Relaxed point defects in ScB13C (Ima2)

Each is one defect in a periodic cell, named by the atoms that it adds and removes. Nearby atoms may have rearranged, and its site needn't be the most stable one. Unless it was free, the lattice is the bulk crystal's, which may come from another functional.

One interstitial H atom (B26C2HSc2), relaxed in r2SCAN with the lattice free:
31
Lattice="5.6643 -0.0135 0.007 -14.1576 -4.0047 -5.0613 14.1452 3.9566 -4.9882" pbc="T T T"
Sc 7.139 0.8 -7.461
Sc -1.387 -1.003 -7.426
B -4.231 -1.742 -6.645
B 9.936 1.711 -6.614
B -9.897 -3.286 -5.875
B -5.687 -2.373 -5.826
B -2.765 -2.358 -5.803
B 8.492 2.279 -5.787
B 11.364 2.346 -5.775
B 0.527 -0.716 -5.571
B 2.35 -0.722 -5.565
B 3.373 0.663 -5.555
B 5.185 0.674 -5.559
B -10.816 -3.289 -4.372
B -8.963 -3.287 -4.371
B 14.654 3.209 -4.337
B 16.497 3.213 -4.323
B -2.76 -1.601 -4.132
B -0.033 -1.611 -4.136
B 5.735 1.542 -4.106
B 8.457 1.524 -4.1
B 1.434 -0.578 -3.998
B 4.267 0.51 -3.992
C -1.402 -1.034 -3.419
C 7.094 0.939 -3.385
B -4.23 -2.229 -3.289
B 9.923 2.16 -3.254
B -1.392 -1.037 -1.654
H 4.867 0.043 -1.693
B 7.097 0.904 -1.608
B 1.434 -0.634 -0.897
